Relaxed structures from a DFT study of these cases:
- tetrakis(tert-butoxo)hafnium adsorbed on a full inhibitor layer of butanethiol (bound by BuSH → C4H9* + S* + ½ H2; 2.7 per nm²) on bare W(110)
- the reaction Hf(OtBu)4 → C16H35HfO4* + H* (by C-H scission; Hf(OtBu)4 = tetrakis(tert-butoxo)hafnium) at a full inhibitor layer of butanethiol (bound by BuSH → C4H9* + S* + ½ H2; 2.7 per nm²) on bare W(110)
- the reaction [S]* + Hf(OtBu)4 → OtBu* + [S]Hf(OtBu)3* (Hf(OtBu)4 = tetrakis(tert-butoxo)hafnium) at a full inhibitor layer of butanethiol (bound by BuSH → C4H9* + S* + ½ H2; 2.7 per nm²) on bare W(110)
- the reaction Hf(OtBu)4 → Hf(OtBu)3* + OtBu* (Hf(OtBu)4 = tetrakis(tert-butoxo)hafnium) at a full inhibitor layer of butanethiol (bound by BuSH → C4H9* + S* + ½ H2; 2.7 per nm²) on bare W(110)
- tetrakis(tert-butoxo)hafnium adsorbed on a full inhibitor layer of butanethiol (bound by BuSH → C4H9* + S* + ½ H2; 2.7 per nm²), less one molecule per cell, on bare W(110)
- the reaction Hf(OtBu)4 → C16H35HfO4* + H* (by C-H scission; Hf(OtBu)4 = tetrakis(tert-butoxo)hafnium) at a full inhibitor layer of butanethiol (bound by BuSH → C4H9* + S* + ½ H2; 2.7 per nm²), less one molecule per cell, on bare W(110)
- the reaction Hf(OtBu)4 → Hf(OtBu)3* + OtBu* (Hf(OtBu)4 = tetrakis(tert-butoxo)hafnium) at a full inhibitor layer of butanethiol (bound by BuSH → C4H9* + S* + ½ H2; 2.7 per nm²), less one molecule per cell, on bare W(110)
- the reaction [S]* + Hf(OtBu)4 → OtBu* + [S]Hf(OtBu)3* (Hf(OtBu)4 = tetrakis(tert-butoxo)hafnium) at a full inhibitor layer of butanethiol (bound by BuSH → C4H9* + S* + ½ H2; 2.7 per nm²), less one molecule per cell, on bare W(110)

They can include metastable forms and reference structures, such as a clean host or a free molecule. Learned potentials proposed many of the starting structures, and made any amorphous part.

A slab (C16H36S4W84), relaxed in r2SCAN+rVV10 with the first 42 atoms held:
140
Lattice="12.9382 0 0 -5.9863 11.47 0 0 0 25" pbc="T T F"
W 3.862 0.273 6
W 11.586 0.819 6
W 6.373 1.365 6
W 1.159 1.912 6
W 8.883 2.458 6
W 3.669 3.004 6
W -1.545 3.55 6
W 6.179 4.096 6
W 0.965 4.643 6
W 8.69 5.189 6
W 3.476 5.735 6
W -1.738 6.281 6
W 5.986 6.827 6
W 0.772 7.374 6
W 8.497 7.92 6
W 3.283 8.466 6
W -1.931 9.012 6
W 5.793 9.558 6
W 0.579 10.104 6
W -4.635 10.651 6
W 3.09 11.197 6
W 0 0 8.235
W 7.724 0.546 8.235
W 2.51 1.092 8.235
W 10.235 1.639 8.235
W 5.021 2.185 8.235
W -0.193 2.731 8.235
W 7.531 3.277 8.235
W 2.317 3.823 8.235
W 10.042 4.37 8.235
W 4.828 4.916 8.235
W -0.386 5.462 8.235
W 7.338 6.008 8.235
W 2.124 6.554 8.235
W -3.09 7.101 8.235
W 4.635 7.647 8.235
W -0.579 8.193 8.235
W 7.145 8.739 8.235
W 1.931 9.285 8.235
W -3.283 9.832 8.235
W 4.441 10.378 8.235
W -0.772 10.924 8.235
W -1.534 3.539 10.415
W 0.574 10.109 10.444
W 3.872 0.255 10.476
W 11.586 0.823 10.472
W 6.374 1.367 10.463
W 1.167 1.903 10.483
W 8.882 2.455 10.477
W 3.674 2.992 10.485
W 6.19 4.115 10.491
W 0.977 4.636 10.464
W 8.704 5.195 10.47
W 3.477 5.753 10.499
W -1.74 6.281 10.495
W 5.973 6.833 10.463
W 0.77 7.367 10.484
W 8.485 7.917 10.481
W 3.27 8.473 10.46
W -1.944 9.003 10.495
W 5.783 9.558 10.47
W -4.629 10.655 10.493
W 3.088 11.203 10.47
W 7.789 0.529 12.639
W 5.107 2.218 12.646
W -0.204 2.746 12.624
W 2.356 3.858 12.645
W 10.051 4.312 12.601
W -0.419 5.456 12.647
W 7.138 8.758 12.629
W 1.902 9.245 12.601
W 4.458 10.417 12.627
W -0.787 10.946 12.637
W 2.554 1.067 12.681
W 10.276 1.634 12.698
W 7.532 3.244 12.667
W 4.792 4.852 12.673
W 7.32 6.066 12.7
W 2.104 6.553 12.708
W -3.127 7.102 12.712
W 4.626 7.7 12.726
W -0.591 8.263 12.653
W -3.33 9.803 12.748
W -5.955 11.451 12.672
C 9.475 0.35 14.387
C 4.566 0.886 14.444
S 1.402 2.44 14.4
S 8.525 4.703 14.39
S 5.626 6.249 14.444
S -1.409 6.831 14.41
C 2.817 7.935 14.383
C -5.087 9.96 14.417
H 4.858 1.98 14.636
H 10.609 2.278 14.609
H 2.273 8.904 14.637
H 8.384 0.212 14.658
H 3.485 0.892 14.733
H 1.658 6.032 14.662
H 3.862 8.17 14.715
H -2.844 9.769 14.746
H 3.96 10.838 14.697
H -5.66 10.894 14.702
H 7.163 9.145 14.773
C 10.047 1.481 15.231
C 2.276 6.809 15.25
C -3.838 9.904 15.301
H 6.368 0.283 15.443
C 5.292 0.153 15.592
H 9.227 2.073 15.646
H 3.11 6.214 15.63
H -0.873 10.542 15.55
H 11.872 0.538 15.825
H -4.014 7.82 15.776
H -3.704 10.868 15.8
H 0.57 7.893 15.965
C 11.049 1.08 16.302
C -3.898 8.765 16.317
H -0.873 2.988 16.361
C 1.363 7.264 16.381
H 0.183 5.455 16.477
H -1.766 8.579 16.653
H 8.13 8.9 16.913
H 10.562 0.38 16.991
C 4.917 0.685 16.975
H 5.045 1.773 16.981
C 11.582 2.293 17.052
C 0.768 6.091 17.145
H 1.957 7.899 17.051
H 3.854 0.5 17.168
C -2.684 8.712 17.23
H 10.773 2.828 17.554
H 1.553 5.477 17.593
H -0.621 2.005 17.804
H -2.59 9.63 17.815
H 6.828 0.296 17.915
H 0.106 6.431 17.943
H -2.758 7.876 17.926
C 5.773 0.053 18.065
H -0.305 10.435 18.056
H 5.488 0.406 19.057

A slab (C32H72HfO4S4W84), relaxed in r2SCAN+rVV10 with the first 42 atoms held:
197
Lattice="12.9382 0 0 -5.9863 11.47 0 0 0 32.5" pbc="T T F"
W 3.862 0.273 6
W 11.586 0.819 6
W 6.373 1.365 6
W 1.159 1.912 6
W 8.883 2.458 6
W 3.669 3.004 6
W -1.545 3.55 6
W 6.179 4.096 6
W 0.965 4.643 6
W 8.69 5.189 6
W 3.476 5.735 6
W -1.738 6.281 6
W 5.986 6.827 6
W 0.772 7.374 6
W 8.497 7.92 6
W 3.283 8.466 6
W -1.931 9.012 6
W 5.793 9.558 6
W 0.579 10.104 6
W -4.635 10.651 6
W 3.09 11.197 6
W 0 0 8.235
W 7.724 0.546 8.235
W 2.51 1.092 8.235
W 10.235 1.639 8.235
W 5.021 2.185 8.235
W -0.193 2.731 8.235
W 7.531 3.277 8.235
W 2.317 3.823 8.235
W 10.042 4.37 8.235
W 4.828 4.916 8.235
W -0.386 5.462 8.235
W 7.338 6.008 8.235
W 2.124 6.554 8.235
W -3.09 7.101 8.235
W 4.635 7.647 8.235
W -0.579 8.193 8.235
W 7.145 8.739 8.235
W 1.931 9.285 8.235
W -3.283 9.832 8.235
W 4.441 10.378 8.235
W -0.772 10.924 8.235
W -1.533 3.558 10.418
W 3.874 0.271 10.475
W 11.594 0.825 10.48
W 6.376 1.359 10.46
W 1.179 1.924 10.501
W 8.895 2.457 10.474
W 3.665 2.987 10.488
W 6.188 4.106 10.484
W 0.974 4.626 10.459
W 8.702 5.196 10.467
W 3.458 5.724 10.503
W -1.744 6.285 10.478
W 5.963 6.829 10.455
W 0.766 7.373 10.483
W 8.478 7.916 10.467
W 3.272 8.477 10.469
W -1.94 9.011 10.478
W 5.786 9.558 10.471
W 0.581 10.109 10.452
W -4.625 10.666 10.495
W 3.092 11.194 10.479
W 7.785 0.528 12.627
W -0.184 2.794 12.603
W 7.553 3.244 12.617
W 10.06 4.331 12.614
W 4.787 4.862 12.604
W 2.046 6.525 12.599
W 7.146 8.715 12.6
W -0.776 10.921 12.624
W 2.59 1.116 12.682
W 10.265 1.638 12.672
W 5.08 2.187 12.695
W -0.418 5.452 12.674
W 7.343 6.045 12.714
W -3.109 7.115 12.681
W 4.657 7.718 12.711
W -0.602 8.257 12.651
W 1.887 9.246 12.693
W -3.321 9.792 12.707
W 4.457 10.412 12.652
W -5.964 11.435 12.711
W 2.333 3.906 12.942
C 9.471 0.409 14.374
C 4.397 0.928 14.413
S 0.809 1.527 14.37
S 8.493 4.641 14.404
S 5.604 6.188 14.443
S -1.456 6.836 14.431
C 2.724 7.866 14.36
C -5.032 9.793 14.439
H 5.8 2.68 14.529
H 8.372 0.295 14.641
H 2.247 6.87 14.629
H 3.338 0.851 14.746
H 10.731 2.221 14.671
H 3.78 7.77 14.707
H -2.767 9.699 14.685
H 1.486 9.73 14.686
H 3.931 10.879 14.668
H -1.147 11.388 14.683
H 7.347 8.871 14.751
H 7.239 10.613 14.78
O 2.545 3.861 14.916
C 5.087 2.034 15.184
C 2.101 8.951 15.245
C -3.74 9.892 15.249
C 10.081 1.496 15.26
H 4.347 2.762 15.514
H 9.283 2.143 15.638
H -3.646 10.917 15.62
H 0.598 5.586 15.688
H 2.909 9.528 15.703
H 6.758 0.905 15.909
H 0.009 3.947 15.872
H 0.444 7.742 15.879
H 11.658 0.242 15.997
H 3.178 6.062 16.082
H -3.87 7.916 16.11
C 2.128 4.159 16.2
C 5.985 1.566 16.317
C 0.701 4.683 16.285
C 1.176 8.413 16.333
C 10.949 0.972 16.401
H 7.298 3.287 16.395
C -3.702 8.944 16.448
H -0.24 10.034 16.401
H 1.631 2.081 16.591
H 4.16 4.843 16.74
H 11.551 1.795 16.803
C 3.11 5.207 16.755
H -2.7 8.971 16.889
H 5.385 0.955 17.003
C 6.618 2.732 17.047
H 1.781 7.82 17.032
H 3.237 2.442 17.103
C 2.218 2.875 17.065
H 7.181 9.169 17.115
C 0.447 9.519 17.079
H 3.532 10.982 17.136
H 6.771 5.903 17.187
H 0.422 4.904 17.321
H 5.861 3.471 17.352
C 10.116 0.345 17.512
C -4.746 9.365 17.477
H 1.144 10.262 17.48
H 2.799 5.647 17.722
H -4.673 10.437 17.685
H 9.426 1.076 17.945
H 4.968 7.464 17.948
H -0.139 9.12 17.911
H 7.15 2.43 17.951
H 1.765 3.003 18.064
C 7.208 5.928 18.189
H 7.967 6.71 18.201
H -2.077 11.381 18.315
H 4.763 11.431 18.316
H 7.699 4.973 18.379
H 8.321 8.836 18.424
Hf 3.8 3.919 18.878
C 5.385 7.487 18.958
H 6.045 8.352 19.029
H 6.255 0.447 19.118
H 0.707 6.424 19.139
O 5.203 5.127 19.216
C 6.148 6.2 19.248
H 2.525 0.274 19.362
C -2.415 11.431 19.352
O 4.32 2.217 19.531
H 4.574 7.612 19.679
H 2.196 7.154 19.768
H -2.352 10.427 19.775
O 2.355 4.508 19.952
C 1.273 6.64 20.047
C 5.889 0.527 20.142
C 4.423 0.941 20.152
H -0.254 4.374 20.245
C 6.755 6.222 20.644
H 0.03 11.028 20.628
H 6.493 1.266 20.673
H 7.489 7.025 20.726
H 0.679 7.316 20.665
C 1.586 5.354 20.806
H 7.252 5.273 20.853
C 0.307 4.603 21.153
H 5.98 6.383 21.397
C 3.9 1.078 21.577
H 2.864 1.423 21.564
H 0.545 3.668 21.662
H -0.326 5.205 21.808
H 3.348 6.141 21.768
C 2.419 5.64 22.048
H 3.94 0.119 22.098
H 4.501 1.801 22.13
H 2.667 4.708 22.558
H 1.872 6.282 22.741

A slab (C32H72HfO4S4W84), relaxed in r2SCAN+rVV10 with the first 42 atoms held:
197
Lattice="12.9382 0 0 -5.9863 11.47 0 0 0 32.5" pbc="T T F"
W 3.862 0.273 6
W 11.586 0.819 6
W 6.373 1.365 6
W 1.159 1.912 6
W 8.883 2.458 6
W 3.669 3.004 6
W -1.545 3.55 6
W 6.179 4.096 6
W 0.965 4.643 6
W 8.69 5.189 6
W 3.476 5.735 6
W -1.738 6.281 6
W 5.986 6.827 6
W 0.772 7.374 6
W 8.497 7.92 6
W 3.283 8.466 6
W -1.931 9.012 6
W 5.793 9.558 6
W 0.579 10.104 6
W -4.635 10.651 6
W 3.09 11.197 6
W 0 0 8.235
W 7.724 0.546 8.235
W 2.51 1.092 8.235
W 10.235 1.639 8.235
W 5.021 2.185 8.235
W -0.193 2.731 8.235
W 7.531 3.277 8.235
W 2.317 3.823 8.235
W 10.042 4.37 8.235
W 4.828 4.916 8.235
W -0.386 5.462 8.235
W 7.338 6.008 8.235
W 2.124 6.554 8.235
W -3.09 7.101 8.235
W 4.635 7.647 8.235
W -0.579 8.193 8.235
W 7.145 8.739 8.235
W 1.931 9.285 8.235
W -3.283 9.832 8.235
W 4.441 10.378 8.235
W -0.772 10.924 8.235
W -1.538 3.56 10.442
W 3.266 8.477 10.448
W 5.777 9.549 10.45
W 3.87 0.268 10.472
W 11.58 0.829 10.475
W 6.363 1.356 10.462
W 1.176 1.931 10.492
W 8.899 2.464 10.486
W 3.665 2.986 10.5
W 6.187 4.105 10.492
W 0.992 4.631 10.452
W 8.704 5.19 10.479
W 3.47 5.709 10.503
W -1.739 6.276 10.462
W 5.981 6.844 10.483
W 0.776 7.37 10.487
W 8.469 7.932 10.468
W -1.918 9.013 10.465
W 0.572 10.104 10.452
W -4.635 10.656 10.482
W 3.078 11.195 10.46
W 7.765 0.494 12.632
W -0.183 2.773 12.623
W 7.525 3.212 12.618
W 4.805 4.881 12.634
W -0.342 5.413 12.619
W -3.119 7.155 12.599
W 4.662 7.695 12.61
W 4.418 10.357 12.63
W -0.817 10.884 12.628
W 6.899 11.434 12.589
W 2.536 1.093 12.674
W 10.242 1.629 12.669
W 5.053 2.172 12.708
W 10.066 4.366 12.708
W 7.41 6.009 12.725
W 2.06 6.569 12.656
W -0.632 8.215 12.656
W 7.191 8.763 12.732
W 1.907 9.218 12.674
W -3.355 9.797 12.711
W 2.339 3.924 12.952
C 9.443 0.317 14.344
S -1.671 6.41 14.342
C 4.346 0.868 14.409
S 0.733 1.362 14.368
S 8.367 4.498 14.447
S 5.632 6.4 14.408
H 8.34 0.18 14.613
H 5.733 2.625 14.586
H 3.884 10.76 14.606
H 1.951 7.045 14.725
C 1.985 8.181 14.677
C -4.415 9.461 14.704
H -1.201 11.321 14.668
H 3.29 0.765 14.751
H 10.731 2.059 14.798
H 7.426 9.183 14.81
O 2.484 3.771 14.898
H -4.468 10.512 14.998
H 2.983 8.412 15.081
C 5.034 1.953 15.218
C 10.051 1.328 15.323
H -0.078 8.373 15.363
H 4.287 2.656 15.582
H 0.572 5.606 15.605
H -2.591 8.773 15.64
H 0.904 9.789 15.593
H 9.254 1.96 15.728
H -3.904 7.618 15.72
C 0.929 8.694 15.665
H -0.02 3.969 15.832
H 3.192 6.009 15.799
C -3.673 8.685 15.796
H 6.7 0.789 15.89
H 11.628 0.034 15.983
C 2.093 4.183 16.165
C 0.67 4.718 16.225
C 5.937 1.441 16.332
C 10.864 0.674 16.437
H 7.202 3.195 16.433
H 4.142 4.866 16.628
C 3.104 5.259 16.588
H 1.581 2.144 16.667
H 3.489 10.522 16.843
H -4.013 11.336 16.807
H 5.337 0.812 17.001
H 11.398 1.452 16.995
H 6.809 5.711 17
C 6.597 2.573 17.096
C 2.167 2.957 17.107
C 1.145 8.321 17.132
H 3.18 2.516 17.196
H 5.017 7.413 17.249
C -3.997 9.197 17.203
H 0.39 4.966 17.253
H 1.05 7.237 17.253
H -2.434 10.697 17.269
H 2.172 8.583 17.423
H 7.858 9.152 17.364
C 3.996 11.33 17.378
H 5.851 3.242 17.549
H 2.815 5.845 17.48
C -3.509 10.62 17.461
H 9.212 0.487 17.838
H -0.879 8.743 17.775
H 7.229 2.216 17.912
H 7.945 6.73 17.875
H -3.539 8.525 17.941
H 0.22 10.115 17.902
C 7.184 5.958 17.995
C 0.143 9.033 18.033
H 1.693 3.14 18.088
H 6.012 8.507 18.207
H 4.584 10.875 18.179
C 5.343 7.647 18.265
H 7.653 5.072 18.427
H -3.694 10.929 18.494
Hf 3.687 4.183 18.855
C 6.063 6.459 18.892
H 4.477 7.928 18.869
O 5.107 5.396 19.038
H 0.297 8.815 19.093
H 0.085 6.293 19.283
H 6.117 0.772 19.36
H -1.451 11.459 19.496
O 4.21 2.589 19.739
H 2.198 7.532 19.823
O 2.253 4.894 19.862
C 5.322 0.5 20.054
H -0.347 4.832 20.19
H 7.324 7.588 20.226
C 0.103 5.824 20.267
C 6.576 6.796 20.285
C 4.767 1.741 20.74
H 6.634 2.822 20.724
H 7.035 5.917 20.741
C 1.533 5.717 20.78
C 2.207 7.082 20.817
H -0.256 11.275 20.791
H -0.502 6.429 20.945
H 5.759 7.137 20.924
H 3.243 6.983 21.147
H 2.851 0.85 21.173
C 5.873 2.517 21.444
H 1.685 7.751 21.503
C 3.647 1.373 21.706
H 5.466 3.415 21.916
H 1.135 4.045 22.085
C 1.581 5.039 22.143
H 6.346 1.905 22.214
H 3.228 2.273 22.16
H 4.019 0.723 22.5
H 2.616 4.939 22.478
H 1.032 5.624 22.882

A slab (C16H36S4W84), relaxed in r2SCAN+rVV10 with the first 42 atoms held:
140
Lattice="12.9382 0 0 -5.9863 11.47 0 0 0 25" pbc="T T F"
W 3.862 0.273 6
W 11.586 0.819 6
W 6.373 1.365 6
W 1.159 1.912 6
W 8.883 2.458 6
W 3.669 3.004 6
W -1.545 3.55 6
W 6.179 4.096 6
W 0.965 4.643 6
W 8.69 5.189 6
W 3.476 5.735 6
W -1.738 6.281 6
W 5.986 6.827 6
W 0.772 7.374 6
W 8.497 7.92 6
W 3.283 8.466 6
W -1.931 9.012 6
W 5.793 9.558 6
W 0.579 10.104 6
W -4.635 10.651 6
W 3.09 11.197 6
W 0 0 8.235
W 7.724 0.546 8.235
W 2.51 1.092 8.235
W 10.235 1.639 8.235
W 5.021 2.185 8.235
W -0.193 2.731 8.235
W 7.531 3.277 8.235
W 2.317 3.823 8.235
W 10.042 4.37 8.235
W 4.828 4.916 8.235
W -0.386 5.462 8.235
W 7.338 6.008 8.235
W 2.124 6.554 8.235
W -3.09 7.101 8.235
W 4.635 7.647 8.235
W -0.579 8.193 8.235
W 7.145 8.739 8.235
W 1.931 9.285 8.235
W -3.283 9.832 8.235
W 4.441 10.378 8.235
W -0.772 10.924 8.235
W -1.552 3.561 10.433
W 3.872 0.262 10.463
W 11.582 0.826 10.487
W 6.357 1.356 10.465
W 1.156 1.907 10.46
W 8.891 2.461 10.489
W 3.668 2.985 10.492
W 6.186 4.104 10.496
W 0.997 4.633 10.451
W 8.698 5.191 10.486
W 3.481 5.731 10.482
W -1.737 6.276 10.47
W 5.984 6.844 10.486
W 0.777 7.371 10.488
W 8.476 7.933 10.467
W 3.269 8.476 10.462
W -1.914 9.009 10.469
W 5.786 9.561 10.456
W 0.578 10.1 10.459
W -4.635 10.659 10.488
W 3.08 11.2 10.467
W -0.011 0.02 12.633
W 7.761 0.493 12.635
W -0.213 2.777 12.607
W 7.505 3.202 12.627
W 2.325 3.884 12.647
W -0.332 5.422 12.628
W -3.114 7.161 12.608
W 4.675 7.699 12.617
W 4.437 10.369 12.632
W -0.809 10.883 12.624
W 2.57 1.073 12.671
W 10.24 1.64 12.693
W 5.033 2.175 12.74
W 10.048 4.38 12.717
W 4.765 4.879 12.659
W 7.39 6.021 12.731
W 2.075 6.547 12.682
W -0.624 8.209 12.672
W 7.183 8.787 12.714
W 1.929 9.196 12.677
W -3.355 9.795 12.708
C 9.439 0.304 14.339
S -1.731 6.258 14.347
C 4.33 0.831 14.415
S 0.897 1.626 14.375
S 8.327 4.492 14.439
S 5.585 6.363 14.405
H 8.342 0.163 14.62
C 1.978 8.06 14.637
H 3.897 10.759 14.618
H 3.28 0.644 14.733
H 10.667 2.135 14.69
H 5.487 2.739 14.683
H 2.114 6.926 14.715
H 7.326 9.289 14.739
C -4.48 9.426 14.676
H -1.154 11.311 14.667
H -4.43 10.468 15.017
H -0.163 8.315 15.082
H 2.919 8.398 15.093
C 10.052 1.354 15.261
C 4.913 1.936 15.286
H 8.841 7.475 15.52
C 0.821 8.397 15.583
H 9.257 1.96 15.707
H 4.099 2.51 15.734
H 11.726 0.141 15.822
H 6.731 0.947 15.818
C -3.894 8.522 15.76
H -2.804 8.636 15.766
H 0.895 9.459 15.853
C 10.981 0.77 16.32
C 5.906 1.452 16.335
H 0.669 6.487 16.541
H 6.94 3.336 16.608
H 11.531 1.582 16.803
C 0.778 7.536 16.841
H 5.406 0.692 16.946
H 3.693 10.594 16.9
H 7.41 8.753 17.147
H -4.453 11.023 17.075
C 6.43 2.58 17.209
C -4.435 8.839 17.157
H -1.323 7.8 17.291
H 1.744 7.614 17.352
C 4.226 11.432 17.358
H -2.934 10.324 17.643
H 5.613 3.073 17.741
C -4.023 10.215 17.671
C -0.354 7.931 17.779
H -4.072 8.072 17.85
H 9.475 0.583 17.873
H 7.135 2.207 17.954
H -0.269 8.98 18.077
H 4.901 11.019 18.109
H -0.354 7.325 18.686
H -4.345 10.366 18.703

A slab (C32H72HfO4S4W84), relaxed in r2SCAN+rVV10 with the first 42 atoms held:
197
Lattice="12.9382 0 0 -5.9863 11.47 0 0 0 32.5" pbc="T T F"
W 3.862 0.273 6
W 11.586 0.819 6
W 6.373 1.365 6
W 1.159 1.912 6
W 8.883 2.458 6
W 3.669 3.004 6
W -1.545 3.55 6
W 6.179 4.096 6
W 0.965 4.643 6
W 8.69 5.189 6
W 3.476 5.735 6
W -1.738 6.281 6
W 5.986 6.827 6
W 0.772 7.374 6
W 8.497 7.92 6
W 3.283 8.466 6
W -1.931 9.012 6
W 5.793 9.558 6
W 0.579 10.104 6
W -4.635 10.651 6
W 3.09 11.197 6
W 0 0 8.235
W 7.724 0.546 8.235
W 2.51 1.092 8.235
W 10.235 1.639 8.235
W 5.021 2.185 8.235
W -0.193 2.731 8.235
W 7.531 3.277 8.235
W 2.317 3.823 8.235
W 10.042 4.37 8.235
W 4.828 4.916 8.235
W -0.386 5.462 8.235
W 7.338 6.008 8.235
W 2.124 6.554 8.235
W -3.09 7.101 8.235
W 4.635 7.647 8.235
W -0.579 8.193 8.235
W 7.145 8.739 8.235
W 1.931 9.285 8.235
W -3.283 9.832 8.235
W 4.441 10.378 8.235
W -0.772 10.924 8.235
W 3.881 0.261 10.445
W -1.55 3.558 10.418
W 3.26 8.469 10.445
W 0.579 10.107 10.445
W 11.595 0.812 10.466
W 6.377 1.375 10.473
W 1.163 1.907 10.46
W 8.884 2.458 10.472
W 3.689 3.041 10.497
W 6.181 4.109 10.502
W 0.974 4.646 10.465
W 8.69 5.183 10.472
W 3.472 5.729 10.496
W -1.749 6.28 10.476
W 5.959 6.803 10.491
W 0.769 7.37 10.484
W 8.472 7.918 10.491
W -1.945 9.012 10.482
W 5.807 9.556 10.473
W -4.632 10.649 10.502
W 3.092 11.189 10.466
W 7.804 0.485 12.599
W 2.578 1.094 12.563
W -0.284 2.79 12.576
W 2.276 3.851 12.636
W 10.003 4.342 12.64
W 4.629 7.633 12.604
W -0.604 8.268 12.64
W 4.471 10.366 12.611
W -0.764 10.924 12.623
W 0.048 0.024 12.722
W 10.261 1.629 12.665
W 5.086 2.139 12.692
W 7.501 3.235 12.669
W -0.416 5.464 12.655
W 7.371 5.963 12.72
W 2.093 6.574 12.688
W -3.108 7.117 12.663
W 7.153 8.709 12.674
W 1.924 9.195 12.668
W -3.326 9.841 12.759
W 4.702 4.803 13.013
C 9.554 0.3 14.345
S 1.147 1.976 14.283
S -1.442 6.813 14.395
S 6.135 7.193 14.421
C -4.957 9.999 14.422
H 8.491 0.09 14.638
C 5.146 0.881 14.601
H 10.654 2.254 14.556
S 8.394 4.582 14.579
H 2.609 9.246 14.625
H 4.097 10.808 14.648
H -0.747 11.203 14.607
C 2.173 8.201 14.699
H -5.541 10.93 14.693
H 7.299 9.206 14.782
H -2.741 10.1 14.812
O 4.522 4.54 14.908
H 7.216 1.358 14.953
H 3.1 7.674 14.968
H 4.19 0.978 15.122
C 10.116 1.442 15.178
H 1.751 4.274 15.254
C -3.734 9.951 15.347
H 2.293 5.945 15.39
C 6.282 1.334 15.524
H 9.296 2.017 15.614
H 11.964 0.524 15.739
H 6.142 2.383 15.804
H -3.654 8.946 15.772
H 0.453 8.942 15.778
H 2.208 0.528 15.933
C 2.314 4.974 15.873
C 1.266 8.225 15.929
H 3.257 2.418 15.968
C 3.737 4.51 16.109
H 0.78 7.257 16.082
C 11.14 1.052 16.229
H -0.821 2.978 16.298
C -3.794 11.031 16.431
H 0.368 10.885 16.477
H 6.604 9.424 16.591
C 3.685 3.105 16.694
H 4.561 6.426 16.675
H 8.608 0.201 16.829
C 6.469 0.465 16.764
H 1.79 5.049 16.83
H -0.691 5.447 16.834
H -1.692 7.788 16.753
H 5.096 8.532 16.787
H 10.677 0.339 16.918
H 2.675 9.506 16.916
H -4.772 10.976 16.923
C 11.652 2.264 16.983
H 4.67 2.758 16.997
Hf 8.016 5.513 17.04
H -1.744 10.645 16.991
C 4.415 5.434 17.101
C 2.114 8.594 17.152
H 2.873 7.814 17.285
C 5.876 9.075 17.32
C 7.822 0.659 17.425
H 5.379 5.021 17.403
H 5.669 0.675 17.477
H 8.051 1.721 17.523
H 10.831 2.781 17.487
C -2.673 10.972 17.456
H 3.036 3.111 17.575
O 9.798 5.676 17.646
H -0.541 1.988 17.734
O 7.15 7.074 17.738
C -1.972 7.738 17.805
H 5.425 9.946 17.799
H 3.486 0.488 17.892
C -0.779 5.519 17.919
H -2.959 8.179 17.929
H 3.805 5.513 18.005
O 7.421 4.071 18.165
H -0.82 4.513 18.338
H 0.109 6.02 18.309
C -2.027 6.303 18.292
H -2.88 10.286 18.275
H 7.86 0.203 18.417
C 6.545 8.206 18.375
H -1.261 8.324 18.385
H -4.57 9.342 18.364
H 0.597 9.556 18.377
C 1.375 8.795 18.466
H 0.901 7.873 18.806
H 4.775 7.092 18.973
H 6.34 1.793 19.081
C 7.635 8.994 19.084
H 2.065 9.116 19.251
H 8.85 2.055 19.386
H 5.273 3.161 19.427
C 5.504 7.774 19.405
C 7.372 3.646 19.539
H 9.522 3.667 19.631
H 7.21 9.865 19.588
C 6.21 2.674 19.703
C -2.239 6.287 19.802
H 8.136 8.373 19.829
H 4.971 8.659 19.758
C 8.705 3 19.904
H -3.141 6.84 20.068
H -2.322 5.27 20.185
H 6.149 5.291 20.165
H 7.887 5.623 20.262
H -1.39 6.767 20.294
H 5.973 7.302 20.266
C 7.118 4.863 20.415
H 6.139 2.354 20.745
H 8.752 2.813 20.979
H 7.112 4.581 21.47
